Relaxed structures from a DFT study of interstitial Ta in Si3N4 (P63/m)

They can include metastable forms, forms that only their symmetry keeps from distorting, and reference structures, such as a clean host or a free molecule. Many lattices were held, and may come from another functional. Learned potentials proposed many of the starting structures, and made any amorphous part.

A supercell with the defect (96 N, 72 Si and 1 Ta atoms, charge +2, net moment 3 μB), relaxed in HSE06:
169
Lattice="0 -13.173 0 11.4082 -6.5865 0 -3.8027 6.5865 11.6245" pbc="T T T"
N 8.622 -15.334 0.731
N 5.226 -12.973 0.731
N 1.376 -11.209 0.723
N 8.969 -11.212 0.731
Si -0.206 -10.499 0.732
N 0.008 -8.785 0.726
N 4.826 -8.767 0.718
N 7.604 -8.773 0.726
Si 1.599 -8.107 0.724
Si 9.196 -8.102 0.732
Si 6.221 -7.735 0.724
N 1.403 -6.382 0.718
N 9.02 -6.377 0.723
N 5.179 -4.61 0.718
Si 3.588 -3.918 0.724
N 1.012 -2.173 0.724
N 3.796 -2.201 0.726
Si 2.419 -1.159 0.732
Si 5.382 -14.702 0.752
Si 10.041 -14.334 0.752
Si 7.393 -10.483 0.752
N 10.391 -17.581 2.18
Si 7.817 -15.846 2.191
N 6.229 -15.148 2.19
N 2.396 -13.381 2.18
N 10.004 -13.377 2.191
Si 5.184 -12.02 2.191
Si 2.212 -11.657 2.18
Si 9.815 -11.653 2.191
N 3.804 -10.981 2.172
N 6.583 -10.994 2.19
Si 4.017 -9.265 2.17
N 2.433 -8.557 2.174
N 10.03 -8.557 2.18
N 6.194 -6.787 2.174
Si 1.376 -5.433 2.17
Si 8.989 -5.429 2.18
Si 6.015 -5.062 2.17
N -0.004 -4.391 2.172
N 2.781 -4.416 2.174
N 7.608 -4.388 2.172
Si 0.207 -2.674 2.18
N 8.627 -15.344 3.639
Si 5.393 -14.697 3.642
Si 10.032 -14.327 3.642
N 5.214 -12.972 3.638
N 1.378 -11.202 3.632
N 8.975 -11.203 3.639
Si -0.207 -10.499 3.632
Si 7.392 -10.495 3.642
N 0.004 -8.783 3.641
N 4.825 -8.766 3.622
N 7.604 -8.779 3.641
Si 1.593 -8.106 3.622
Si 9.196 -8.103 3.632
Si 6.223 -7.74 3.622
N 1.404 -6.382 3.622
N 9.012 -6.378 3.632
N 5.179 -4.612 3.622
Si 3.591 -3.913 3.622
N 1.018 -2.179 3.632
N 3.8 -2.199 3.641
Si 2.419 -1.158 3.632
Si 5.187 -12.025 5.088
Si 2.213 -11.658 5.081
N 3.804 -10.986 5.086
N 6.582 -10.993 5.094
Si 4.016 -9.276 5.061
N 2.44 -8.548 5.081
N -1.403 -6.79 5.095
N 6.183 -6.786 5.081
Si 1.367 -5.426 5.06
Si 8.99 -5.428 5.081
Si -1.599 -5.066 5.088
Si 6.026 -5.057 5.061
N -0.008 -4.388 5.087
N 2.786 -4.426 5.081
N 7.612 -4.385 5.086
Si 0.206 -2.674 5.081
Si 7.82 -2.668 5.088
N -1.376 -1.964 5.089
N 6.229 -1.976 5.094
N 2.389 -0.21 5.089
N -1.012 2.173 5.089
N 8.633 -15.341 6.544
N 5.214 -12.979 6.544
N 1.389 -11.186 6.54
N 8.969 -11.199 6.544
Si -0.204 -10.502 6.534
Si 7.386 -10.489 6.542
N 4.835 -8.794 6.521
Si 1.59 -8.095 6.511
Si 9.197 -8.099 6.535
Si -1.369 -7.739 6.542
Si 6.215 -7.749 6.511
N 1.375 -6.377 6.521
N 8.993 -6.377 6.54
N 5.198 -4.589 6.521
Si 3.603 -3.916 6.511
N 1.026 -2.196 6.54
Si 5.391 -1.532 6.541
Si 2.416 -1.159 6.535
N 0.016 -8.785 6.558
N 7.6 -8.767 6.558
N 3.792 -2.208 6.558
Si 5.193 -12.034 7.991
N 3.8 -10.998 7.999
N 6.568 -10.976 7.999
Si 4.045 -9.321 7.957
N 2.505 -8.442 8.005
N -1.381 -6.787 7.999
N 6.058 -6.783 8.005
Si 1.313 -5.429 7.957
Si -1.609 -5.067 7.991
Si 6.05 -5.009 7.957
N 2.845 -4.535 8.005
N -0.016 -4.378 7.999
N 7.625 -4.383 7.999
Si 0.204 -2.657 7.988
Si 7.825 -2.659 7.991
N -1.372 -1.957 7.989
N 6.221 -1.997 7.999
N 2.381 -0.209 7.989
Si -2.404 1.152 7.988
Si 2.199 1.506 7.988
N -1.008 2.166 7.989
Ta 3.803 -6.586 8.719
Si 7.401 -10.516 9.448
N -0.019 -8.79 9.438
N 7.622 -8.795 9.438
N 4.76 -8.639 9.432
Si -1.399 -7.738 9.448
N 1.547 -6.39 9.432
N 5.101 -4.731 9.432
N -2.431 -4.63 9.448
N 1.037 -2.197 9.438
N 3.806 -2.175 9.438
Si -2.193 -1.52 9.446
Si 5.406 -1.506 9.448
Si 2.413 -1.139 9.446
N -2.422 0.2 9.438
N 5.225 0.209 9.448
N 1.384 1.997 9.438
Si -0.219 2.659 9.446
N -2.794 4.421 9.448
Si 1.556 -8.164 9.479
Si 6.292 -7.744 9.479
Si 3.56 -3.852 9.479
Si 5.19 -12.014 10.902
N 3.813 -10.965 10.879
N 6.579 -10.977 10.897
Si 4.002 -9.258 10.926
N 2.407 -8.585 10.916
N -1.387 -6.796 10.897
N 6.232 -6.796 10.916
Si 1.39 -5.424 10.926
Si -1.591 -5.074 10.902
Si 6.016 -5.078 10.926
N 0.005 -4.406 10.879
N 2.77 -4.379 10.916
N 7.59 -4.388 10.879
Si 0.219 -2.683 10.895
Si 7.809 -2.671 10.902
N -1.364 -1.974 10.892
N 6.216 -1.987 10.897
N 2.391 -0.194 10.892
Si -2.434 1.152 10.895
Si 2.215 1.532 10.895
N -1.027 2.168 10.892
